Relaxed structures from a DFT study of the etch step (*Si)SiH3 + *Ge-H → *Si + *Ge + SiH4(g) (SiH4 leaving, with a neighbour's H; once the site has reacted with 2 H2) on Si0.5Ge0.5(100)-(2×1), with one H on each dimer atom

They can include metastable forms, forms that only their symmetry keeps from distorting, and reference structures, such as a clean host or a free molecule. Many lattices were held, and may come from another functional. Learned potentials proposed many of the starting structures, and made any amorphous part.

A slab (28 Ge, 28 H and 28 Si atoms), relaxed in r2SCAN+rVV10 with the first 32 atoms held:
84
Lattice="11.0667 0 0 0 11.0667 0 0 0 22.5" pbc="T T F"
H 3.598 0.842 6.015
H 9.121 0.841 6.005
H 4.704 1.916 6.021
H 10.257 1.954 6.036
H 0.807 3.582 6.037
H 6.372 3.599 6.016
H 1.93 4.685 6.029
H 7.483 4.721 6.046
H 9.133 6.326 6.044
H 3.584 6.371 6
H 4.724 7.489 6.036
H 10.237 7.505 6.044
H 0.831 9.102 6.049
H 6.342 9.119 6.042
H 1.928 10.234 6.016
H 7.467 10.225 6.018
Ge 2.767 0 6.959
Ge 8.3 0 6.959
Si 0 2.767 6.959
Ge 5.533 2.767 6.959
Ge 2.767 5.533 6.959
Si 8.3 5.533 6.959
Si 0 8.3 6.959
Si 5.533 8.3 6.959
Si 1.383 1.383 8.343
Ge 6.917 1.383 8.343
Si 4.15 4.15 8.343
Ge 9.683 4.15 8.343
Si 1.383 6.917 8.343
Si 6.917 6.917 8.343
Ge 4.15 9.683 8.343
Ge 9.683 9.683 8.343
Si 2.732 2.809 9.673
Si 0.025 5.522 9.724
Ge 5.534 5.534 9.727
Ge 2.763 8.275 9.744
Si 8.264 8.28 9.694
Si 5.545 11.056 9.697
Ge 11.063 0.049 9.763
Ge 8.335 2.747 9.797
Ge 4.125 1.377 10.991
Si 1.395 9.695 11.048
Si 1.377 4.14 11.115
Si 6.923 4.161 11.081
Ge 9.602 6.859 11.074
Ge 6.916 9.686 11.116
Si 9.723 1.409 11.238
Ge 4.184 6.931 11.238
Ge 5.569 2.742 12.383
Ge 11.06 8.313 12.36
Si 2.756 11.057 12.352
Si 8.174 5.498 12.505
Si 0.058 2.79 12.564
Ge 2.733 5.494 12.611
Si 5.564 8.374 12.609
Ge 8.341 11.038 12.608
Si 1.451 1.293 13.811
Si 4.079 9.789 13.825
Ge 6.852 1.385 13.947
Ge 4.151 3.968 13.887
Ge 9.657 4.21 13.895
Ge 1.301 6.989 13.936
Si 6.966 6.989 13.926
Si 9.822 9.641 13.889
H 5.183 4.702 14.758
Si 4.993 0.434 15.129
Si 10.541 6.061 15.149
Ge 8.873 7.847 15.117
Ge 2.263 8.897 15.123
Si 0.516 10.618 15.062
Ge 3.235 2.132 15.165
Ge 8.28 2.795 15.318
H 4.157 6.6 15.562
Si 5.61 6.743 15.831
H 9.186 1.891 16.182
H 7.452 3.675 16.275
H 5.337 0.002 16.514
H 5.788 8.081 16.47
H 0.163 11.027 16.453
H 2.808 2.524 16.595
H 10.878 5.684 16.553
H 8.473 8.221 16.562
H 2.662 8.581 16.581
H 6.055 5.707 16.798

A slab (28 Ge, 28 H and 28 Si atoms), relaxed in r2SCAN+rVV10 with the first 32 atoms held:
84
Lattice="11.0667 0 0 0 11.0667 0 0 0 25" pbc="T T F"
H 3.598 0.842 6.015
H 9.121 0.841 6.005
H 4.704 1.916 6.021
H 10.257 1.954 6.036
H 0.807 3.582 6.037
H 6.372 3.599 6.016
H 1.93 4.685 6.029
H 7.483 4.721 6.046
H 9.133 6.326 6.044
H 3.584 6.371 6
H 4.724 7.489 6.036
H 10.237 7.505 6.044
H 0.831 9.102 6.049
H 6.342 9.119 6.042
H 1.928 10.234 6.016
H 7.467 10.225 6.018
Ge 2.767 0 6.959
Ge 8.3 0 6.959
Si 0 2.767 6.959
Ge 5.533 2.767 6.959
Ge 2.767 5.533 6.959
Si 8.3 5.533 6.959
Si 0 8.3 6.959
Si 5.533 8.3 6.959
Si 1.383 1.383 8.343
Ge 6.917 1.383 8.343
Si 4.15 4.15 8.343
Ge 9.683 4.15 8.343
Si 1.383 6.917 8.343
Si 6.917 6.917 8.343
Ge 4.15 9.683 8.343
Ge 9.683 9.683 8.343
Si 2.733 2.806 9.673
Si 0.024 5.522 9.725
Ge 5.531 5.536 9.731
Ge 2.761 8.273 9.743
Si 8.264 8.279 9.693
Si 5.547 11.054 9.696
Ge 11.063 0.048 9.762
Ge 8.334 2.748 9.797
Ge 4.125 1.371 10.991
Si 1.393 9.691 11.048
Si 1.374 4.137 11.114
Si 6.922 4.161 11.08
Ge 9.598 6.856 11.074
Ge 6.916 9.682 11.115
Si 9.721 1.408 11.237
Ge 4.18 6.931 11.239
Ge 5.571 2.737 12.378
Ge 11.057 8.309 12.359
Si 2.757 11.05 12.352
Si 8.173 5.495 12.507
Si 0.056 2.786 12.565
Ge 2.729 5.491 12.609
Si 5.563 8.372 12.61
Ge 8.342 11.033 12.605
Si 1.45 1.286 13.807
Si 4.079 9.784 13.828
Ge 6.851 1.377 13.943
Ge 4.152 3.963 13.879
Ge 9.657 4.208 13.898
Ge 1.298 6.984 13.933
Si 6.961 6.984 13.926
Si 9.818 9.635 13.892
H 5.181 4.695 14.754
Si 4.993 0.431 15.13
Si 10.536 6.063 15.149
Ge 8.866 7.841 15.112
Ge 2.261 8.89 15.121
Si 0.515 10.612 15.062
Ge 3.237 2.13 15.158
Ge 8.279 2.788 15.314
H 4.161 6.567 15.592
Si 5.616 6.728 15.837
H 9.184 1.889 16.184
H 7.446 3.667 16.268
H 5.335 0 16.516
H 5.789 8.07 16.468
H 0.166 11.021 16.454
H 2.797 2.531 16.582
H 10.872 5.695 16.555
H 8.469 8.211 16.552
H 2.659 8.569 16.579
H 6.091 5.699 16.798

A slab (28 Ge, 28 H and 28 Si atoms), relaxed in r2SCAN+rVV10 with the first 32 atoms held:
84
Lattice="11.0667 0 0 0 11.0667 0 0 0 25" pbc="T T F"
H 3.598 0.842 6.015
H 9.121 0.841 6.005
H 4.704 1.916 6.021
H 10.257 1.954 6.036
H 0.807 3.582 6.037
H 6.372 3.599 6.016
H 1.93 4.685 6.029
H 7.483 4.721 6.046
H 9.133 6.326 6.044
H 3.584 6.371 6
H 4.724 7.489 6.036
H 10.237 7.505 6.044
H 0.831 9.102 6.049
H 6.342 9.119 6.042
H 1.928 10.234 6.016
H 7.467 10.225 6.018
Ge 2.767 0 6.959
Ge 8.3 0 6.959
Si 0 2.767 6.959
Ge 5.533 2.767 6.959
Ge 2.767 5.533 6.959
Si 8.3 5.533 6.959
Si 0 8.3 6.959
Si 5.533 8.3 6.959
Si 1.383 1.383 8.343
Ge 6.917 1.383 8.343
Si 4.15 4.15 8.343
Ge 9.683 4.15 8.343
Si 1.383 6.917 8.343
Si 6.917 6.917 8.343
Ge 4.15 9.683 8.343
Ge 9.683 9.683 8.343
Si 2.74 2.806 9.68
Si 0.047 5.514 9.719
Ge 5.52 5.545 9.724
Ge 2.736 8.297 9.738
Si 8.259 8.281 9.694
Si 5.545 11.053 9.733
Ge -0.001 0.044 9.765
Ge 8.354 2.72 9.774
Ge 4.132 1.408 11.035
Si 6.948 4.144 11.009
Ge 9.629 6.868 11.036
Si 1.389 4.127 11.126
Si 1.384 9.709 11.084
Si 9.724 1.385 11.24
Ge 4.125 6.943 11.21
Ge 6.896 9.629 11.163
Si 2.764 0.006 12.388
Ge 5.595 2.831 12.404
Si 8.198 5.481 12.407
Ge 11.025 8.316 12.385
Si 0.065 2.77 12.558
Ge 2.736 5.508 12.631
Ge 8.326 11.013 12.61
Si 5.499 8.291 12.659
Si 1.493 1.347 13.844
Ge 9.646 4.193 13.844
Ge 6.857 1.393 13.919
Ge 4.46 4.327 13.944
Si 6.753 6.651 13.851
Si 9.711 9.56 13.934
Si 4.068 9.79 13.871
Ge 1.258 6.982 13.956
Si 4.999 0.489 15.121
Ge 3.374 2.334 15.129
Si 10.473 6.026 15.14
Ge 8.64 7.658 15.117
Ge 2.224 8.899 15.137
Si 0.472 10.616 15.075
Ge 8.295 2.779 15.291
H 9.228 1.885 16.137
H 7.479 3.65 16.267
H 3.036 5.754 16.257
H 5.365 0.09 16.512
H 10.8 5.623 16.539
H 0.138 11.014 16.474
H 2.909 2.615 16.581
H 8.296 8.069 16.562
H 2.598 8.583 16.605
H 4.937 7.105 16.906
Si 4.035 6.006 17.325
H 4.823 4.773 17.56
H 3.322 6.384 18.569

A slab (28 Ge, 24 H and 27 Si atoms), relaxed in r2SCAN+rVV10 with the first 32 atoms held:
79
Lattice="11.0667 0 0 0 11.0667 0 0 0 25" pbc="T T F"
H 3.598 0.842 6.015
H 9.121 0.841 6.006
H 4.704 1.916 6.021
H 10.257 1.954 6.036
H 0.807 3.582 6.037
H 6.372 3.599 6.017
H 1.93 4.685 6.029
H 7.483 4.721 6.046
H 9.133 6.326 6.044
H 3.584 6.371 6
H 4.724 7.488 6.036
H 10.237 7.505 6.044
H 0.831 9.102 6.049
H 6.342 9.119 6.042
H 1.928 10.234 6.017
H 7.467 10.225 6.018
Ge 2.767 0 6.959
Ge 8.3 0 6.959
Si 0 2.767 6.959
Ge 5.533 2.767 6.959
Ge 2.767 5.533 6.959
Si 8.3 5.533 6.959
Si 0 8.3 6.959
Si 5.533 8.3 6.959
Si 1.383 1.383 8.343
Ge 6.917 1.383 8.343
Si 4.15 4.15 8.343
Ge 9.683 4.15 8.343
Si 1.383 6.917 8.343
Si 6.917 6.917 8.343
Ge 4.15 9.683 8.343
Ge 9.683 9.683 8.343
Si 5.536 0 9.714
Si 2.738 2.802 9.677
Si 0.048 5.508 9.703
Ge 5.528 5.539 9.726
Si 8.262 8.282 9.69
Ge 11.064 0.046 9.766
Ge 8.334 2.737 9.797
Ge 2.757 8.279 9.752
Ge 4.137 1.409 11.034
Ge 9.659 6.881 11.021
Si 1.371 4.122 11.11
Si 6.923 4.162 11.062
Si 1.395 9.702 11.065
Ge 6.917 9.682 11.13
Si 9.718 1.396 11.244
Ge 4.165 6.914 11.242
Ge 5.57 2.811 12.439
Si 8.254 5.473 12.421
Ge 11.036 8.33 12.38
Si 2.767 11.056 12.366
Si 0.056 2.771 12.566
Ge 2.686 5.497 12.607
Si 5.545 8.342 12.636
Ge 8.335 11.031 12.631
Si 7.361 7.221 13.659
Si 1.441 1.273 13.823
Ge 4.143 4.073 13.943
Ge 9.681 4.218 13.893
Ge 1.253 6.98 13.942
Si 9.72 9.554 13.936
Si 4.076 9.785 13.857
Ge 6.848 1.397 13.957
H 5.025 4.974 14.841
Si 4.986 0.455 15.138
Ge 2.242 8.876 15.122
Si 0.467 10.582 15.065
Ge 3.231 2.166 15.166
Si 10.473 6.094 15.164
Ge 8.258 2.839 15.308
Ge 8.741 7.862 15.454
H 9.138 1.981 16.241
H 7.396 3.76 16.197
H 5.328 0.035 16.527
H 10.9 5.626 16.517
H 0.153 10.998 16.463
H 2.797 2.515 16.605
H 2.642 8.539 16.577

A slab (28 Ge, 24 H and 27 Si atoms), relaxed in r2SCAN+rVV10 with the first 32 atoms held:
79
Lattice="11.0667 0 0 0 11.0667 0 0 0 25" pbc="T T F"
H 3.598 0.842 6.015
H 9.121 0.841 6.005
H 4.704 1.916 6.021
H 10.257 1.954 6.036
H 0.807 3.582 6.037
H 6.372 3.599 6.016
H 1.93 4.685 6.029
H 7.483 4.721 6.046
H 9.133 6.326 6.044
H 3.584 6.371 6
H 4.724 7.489 6.036
H 10.237 7.505 6.044
H 0.831 9.102 6.049
H 6.342 9.119 6.042
H 1.928 10.234 6.016
H 7.467 10.225 6.018
Ge 2.767 0 6.959
Ge 8.3 0 6.959
Si 0 2.767 6.959
Ge 5.533 2.767 6.959
Ge 2.767 5.533 6.959
Si 8.3 5.533 6.959
Si 0 8.3 6.959
Si 5.533 8.3 6.959
Si 1.383 1.383 8.343
Ge 6.917 1.383 8.343
Si 4.15 4.15 8.343
Ge 9.683 4.15 8.343
Si 1.383 6.917 8.343
Si 6.917 6.917 8.343
Ge 4.15 9.683 8.343
Ge 9.683 9.683 8.343
Si 2.741 2.804 9.677
Si 0.048 5.513 9.72
Ge 5.522 5.545 9.723
Ge 2.734 8.299 9.738
Si 8.26 8.28 9.693
Si 5.546 11.054 9.733
Ge -0.001 0.045 9.763
Ge 8.354 2.721 9.775
Ge 4.138 1.413 11.036
Si 6.949 4.147 11.011
Ge 9.634 6.872 11.037
Si 1.393 4.125 11.125
Si 1.386 9.715 11.083
Si 9.727 1.386 11.238
Ge 4.126 6.944 11.206
Ge 6.904 9.633 11.16
Si 2.768 0.012 12.384
Ge 5.591 2.845 12.412
Si 8.206 5.481 12.406
Ge 11.032 8.32 12.385
Si 0.071 2.768 12.557
Ge 2.744 5.504 12.627
Si 5.505 8.295 12.649
Ge 8.333 11.016 12.612
Si 1.5 1.349 13.847
Ge 9.656 4.194 13.844
Si 6.766 6.663 13.843
Ge 6.864 1.402 13.915
Ge 1.271 6.983 13.948
Si 9.725 9.565 13.936
Si 4.076 9.795 13.861
Ge 4.469 4.35 13.962
Si 5.007 0.495 15.112
Ge 3.382 2.339 15.134
Si 10.486 6.03 15.136
Ge 8.656 7.663 15.115
Ge 2.246 8.891 15.136
Si 0.492 10.61 15.082
Ge 8.305 2.783 15.292
H 9.235 1.885 16.137
H 7.493 3.659 16.267
H 5.363 0.096 16.506
H 10.813 5.631 16.536
H 0.157 11.003 16.482
H 2.923 2.596 16.592
H 8.316 8.072 16.561
H 2.641 8.557 16.593

A slab (28 Ge, 24 H and 27 Si atoms), relaxed in r2SCAN+rVV10 with the first 32 atoms held:
79
Lattice="11.0667 0 0 0 11.0667 0 0 0 25" pbc="T T F"
H 3.598 0.842 6.015
H 9.121 0.841 6.005
H 4.704 1.916 6.021
H 10.257 1.954 6.036
H 0.807 3.582 6.037
H 6.372 3.599 6.016
H 1.93 4.685 6.029
H 7.483 4.721 6.046
H 9.133 6.326 6.044
H 3.584 6.371 6
H 4.724 7.489 6.036
H 10.237 7.505 6.044
H 0.831 9.102 6.049
H 6.342 9.119 6.042
H 1.928 10.234 6.016
H 7.467 10.225 6.018
Ge 2.767 0 6.959
Ge 8.3 0 6.959
Si 0 2.767 6.959
Ge 5.533 2.767 6.959
Ge 2.767 5.533 6.959
Si 8.3 5.533 6.959
Si 0 8.3 6.959
Si 5.533 8.3 6.959
Si 1.383 1.383 8.343
Ge 6.917 1.383 8.343
Si 4.15 4.15 8.343
Ge 9.683 4.15 8.343
Si 1.383 6.917 8.343
Si 6.917 6.917 8.343
Ge 4.15 9.683 8.343
Ge 9.683 9.683 8.343
Si 2.741 2.804 9.677
Si 0.048 5.513 9.721
Ge 5.521 5.546 9.724
Ge 2.734 8.3 9.737
Si 8.259 8.281 9.693
Si 5.546 11.054 9.733
Ge 0 0.044 9.763
Ge 8.354 2.721 9.774
Ge 4.137 1.414 11.036
Si 6.949 4.146 11.01
Ge 9.635 6.874 11.037
Si 1.393 4.125 11.126
Si 1.386 9.715 11.084
Si 9.728 1.388 11.237
Ge 4.126 6.947 11.205
Ge 6.905 9.637 11.163
Si 2.767 0.014 12.386
Ge 5.59 2.846 12.411
Si 8.208 5.479 12.403
Ge 11.032 8.321 12.387
Si 0.071 2.769 12.559
Ge 2.745 5.505 12.626
Si 5.503 8.299 12.648
Ge 8.335 11.021 12.613
Si 1.502 1.353 13.85
Ge 9.657 4.196 13.845
Si 6.767 6.664 13.837
Ge 6.866 1.408 13.916
Ge 1.272 6.984 13.95
Si 9.725 9.567 13.937
Si 4.076 9.798 13.865
Ge 4.474 4.358 13.961
Si 5.01 0.499 15.113
Ge 3.386 2.346 15.134
Si 10.486 6.031 15.136
Ge 8.656 7.663 15.114
Ge 2.245 8.893 15.14
Si 0.491 10.613 15.084
Ge 8.291 2.804 15.296
H 9.206 1.919 16.17
H 7.462 3.696 16.243
H 5.364 0.103 16.508
H 10.809 5.632 16.537
H 0.156 11.006 16.485
H 2.929 2.603 16.592
H 8.314 8.069 16.561
H 2.637 8.561 16.597
